Relaxed surfaces of Fe7Co11 (Cmmm)

Miller indices refer to the conventional cell with roughly a = 4.0 Å, b = 36.0 Å, c = 2.8 Å. A slab's termination, or an adsorbate's site, needn't be the most stable one. Unless it was free, the lattice is the bulk crystal's, which may come from another functional.

A (010) slab (11 Co and 7 Fe atoms, net moment 40.6 μB), relaxed in r2SCAN:
18
Lattice="2.8266 0 0 0 4.004 0 0 0 30.11" pbc="T T F"
Co 0 0 7.132
Co 1.413 2.002 7.109
Fe 0 2.002 9.037
Fe 1.413 0 9.064
Co 0 0 11.05
Co 1.413 2.002 11.065
Co 1.413 0 13.061
Fe 0 2.002 13.05
Fe 0 0 15.055
Co 1.413 2.002 15.055
Co 1.413 0 17.049
Fe 0 2.002 17.06
Co 1.413 2.002 19.045
Co 0 0 19.06
Fe 1.413 0 21.046
Fe 0 2.002 21.073
Co 0 0 22.978
Co 1.413 2.002 23.001

A (010) slab with O added as an adsorbate (44 Co, 28 Fe and 1 O atoms, net moment 163.3 μB), relaxed in r2SCAN with the first 40 atoms held:
73
Lattice="5.6532 4.004 0 -5.6532 4.004 0 0 0 30.11" pbc="T T F"
Co 0 0 5.882
Co -1.413 2.002 5.859
Co 1.413 2.002 5.859
Co -2.827 4.004 5.882
Co 0 4.004 5.882
Co 2.827 4.004 5.882
Co -1.413 6.006 5.859
Co 1.413 6.006 5.859
Fe -2.827 2.002 7.787
Fe 0 2.002 7.787
Fe 2.827 2.002 7.787
Fe -4.24 4.004 7.814
Fe -1.413 4.004 7.814
Fe 1.413 4.004 7.814
Fe 4.24 4.004 7.814
Fe 0 6.006 7.787
Co 0 0 9.8
Co -1.413 2.002 9.815
Co 1.413 2.002 9.815
Co -2.827 4.004 9.8
Co 0 4.004 9.8
Co 2.827 4.004 9.8
Co -1.413 6.006 9.815
Co 1.413 6.006 9.815
Fe -2.827 2.002 11.8
Fe 0 2.002 11.8
Fe 2.827 2.002 11.8
Co -4.24 4.004 11.811
Co -1.413 4.004 11.811
Co 1.413 4.004 11.811
Co 4.24 4.004 11.811
Fe 0 6.006 11.8
Fe 0 0 13.805
Co -1.413 2.002 13.805
Co 1.413 2.002 13.805
Fe -2.827 4.004 13.805
Fe 0 4.004 13.805
Fe 2.827 4.004 13.805
Co -1.413 6.006 13.805
Co 1.413 6.006 13.805
Fe -2.827 2.002 15.804
Fe 0.001 2.002 15.809
Fe 2.827 2.002 15.813
Co -4.239 4.004 15.8
Co -1.414 4.004 15.8
Co 1.414 4.004 15.8
Co 4.239 4.004 15.8
Fe -0.001 6.006 15.809
Co 0 0 17.814
Co -1.414 2.002 17.787
Co 1.413 2.002 17.801
Co -2.827 3.997 17.814
Co 0 4.004 17.814
Co 2.827 4.011 17.814
Co -1.413 6.006 17.801
Co 1.414 6.006 17.787
Fe -2.827 2.002 19.815
Fe -0.022 2.002 19.805
Fe 2.827 2.002 19.798
Fe -4.23 4.018 19.807
Fe -1.424 4.018 19.807
Fe 1.424 3.99 19.807
Fe 4.23 3.99 19.807
Fe 0.022 6.006 19.805
Co 0 0 21.704
Co -1.44 2.002 21.723
Co 0 4.004 21.704
Co 1.44 6.006 21.723
Co 1.261 2.002 21.804
Co -2.827 4.046 21.804
Co 2.827 3.962 21.804
Co -1.261 6.006 21.804
O 2.827 2.002 22.789

A (010) slab with O added as an adsorbate (44 Co, 28 Fe and 1 O atoms, net moment 163.3 μB), relaxed in r2SCAN with the first 40 atoms held:
73
Lattice="5.6532 4.004 0 -5.6532 4.004 0 0 0 30.11" pbc="T T F"
Co 0 0 5.882
Co -1.413 2.002 5.859
Co 1.413 2.002 5.859
Co -2.827 4.004 5.882
Co 0 4.004 5.882
Co 2.827 4.004 5.882
Co -1.413 6.006 5.859
Co 1.413 6.006 5.859
Fe -2.827 2.002 7.787
Fe 0 2.002 7.787
Fe 2.827 2.002 7.787
Fe -4.24 4.004 7.814
Fe -1.413 4.004 7.814
Fe 1.413 4.004 7.814
Fe 4.24 4.004 7.814
Fe 0 6.006 7.787
Co 0 0 9.8
Co -1.413 2.002 9.815
Co 1.413 2.002 9.815
Co -2.827 4.004 9.8
Co 0 4.004 9.8
Co 2.827 4.004 9.8
Co -1.413 6.006 9.815
Co 1.413 6.006 9.815
Fe -2.827 2.002 11.8
Fe 0 2.002 11.8
Fe 2.827 2.002 11.8
Co -4.24 4.004 11.811
Co -1.413 4.004 11.811
Co 1.413 4.004 11.811
Co 4.24 4.004 11.811
Fe 0 6.006 11.8
Fe 0 0 13.805
Co -1.413 2.002 13.805
Co 1.413 2.002 13.805
Fe -2.827 4.004 13.805
Fe 0 4.004 13.805
Fe 2.827 4.004 13.805
Co -1.413 6.006 13.805
Co 1.413 6.006 13.805
Fe -2.827 2.003 15.81
Fe 0 2.005 15.812
Fe 2.827 2.003 15.81
Co -4.242 4.005 15.799
Co -1.414 4.005 15.799
Co 1.414 4.005 15.799
Co 4.242 4.005 15.799
Fe 0 6.009 15.809
Co 0 0.002 17.818
Co -1.415 2.005 17.8
Co 1.415 2.005 17.8
Co -2.832 4.009 17.809
Co 0 4.012 17.804
Co 2.832 4.009 17.809
Co -1.415 6.01 17.796
Co 1.415 6.01 17.796
Fe -2.826 2.006 19.817
Fe 0 2.008 19.813
Fe 2.826 2.006 19.817
Fe -4.246 4.013 19.809
Fe -1.411 4.002 19.787
Fe 1.411 4.002 19.787
Fe 4.246 4.013 19.809
Fe 0 6.017 19.816
Co -2.795 3.969 21.702
Co 2.795 3.969 21.702
Co 0 4.079 21.73
Co -1.419 5.997 21.74
Co 1.419 5.997 21.74
Co -1.452 2.002 21.831
Co 1.452 2.002 21.831
Co 0 7.929 21.808
O 0 1.479 22.889

A (010) slab (44 Co and 28 Fe atoms, net moment 162.8 μB), relaxed in r2SCAN with the first 40 atoms held:
72
Lattice="5.6532 4.004 0 -5.6532 4.004 0 0 0 30.11" pbc="T T F"
Co 0 0 5.882
Co -1.413 2.002 5.859
Co 1.413 2.002 5.859
Co -2.827 4.004 5.882
Co 0 4.004 5.882
Co 2.827 4.004 5.882
Co -1.413 6.006 5.859
Co 1.413 6.006 5.859
Fe -2.827 2.002 7.787
Fe 0 2.002 7.787
Fe 2.827 2.002 7.787
Fe -4.24 4.004 7.814
Fe -1.413 4.004 7.814
Fe 1.413 4.004 7.814
Fe 4.24 4.004 7.814
Fe 0 6.006 7.787
Co 0 0 9.8
Co -1.413 2.002 9.815
Co 1.413 2.002 9.815
Co -2.827 4.004 9.8
Co 0 4.004 9.8
Co 2.827 4.004 9.8
Co -1.413 6.006 9.815
Co 1.413 6.006 9.815
Fe -2.827 2.002 11.8
Fe 0 2.002 11.8
Fe 2.827 2.002 11.8
Co -4.24 4.004 11.811
Co -1.413 4.004 11.811
Co 1.413 4.004 11.811
Co 4.24 4.004 11.811
Fe 0 6.006 11.8
Fe 0 0 13.805
Co -1.413 2.002 13.805
Co 1.413 2.002 13.805
Fe -2.827 4.004 13.805
Fe 0 4.004 13.805
Fe 2.827 4.004 13.805
Co -1.413 6.006 13.805
Co 1.413 6.006 13.805
Fe -2.827 2.003 15.808
Fe 0 2.003 15.807
Fe 2.827 2.003 15.808
Co -4.24 4.005 15.797
Co -1.414 4.005 15.797
Co 1.414 4.005 15.797
Co 4.24 4.005 15.797
Fe 0 6.007 15.808
Co 0 0.001 17.806
Co -1.413 2.003 17.791
Co 1.413 2.003 17.791
Co -2.827 4.005 17.806
Co 0 4.004 17.805
Co 2.827 4.005 17.806
Co -1.413 6.007 17.791
Co 1.413 6.007 17.791
Fe -2.824 2 19.82
Fe 0 2 19.821
Fe 2.824 2 19.82
Fe -4.241 4.003 19.792
Fe -1.412 4.003 19.79
Fe 1.412 4.003 19.79
Fe 4.241 4.003 19.792
Fe 0 6.005 19.82
Co -2.825 3.998 21.721
Co 0 4 21.722
Co 2.825 3.998 21.721
Co 0 8.005 21.726
Co -1.414 1.996 21.753
Co 1.414 1.996 21.753
Co -1.414 6.003 21.751
Co 1.414 6.003 21.751
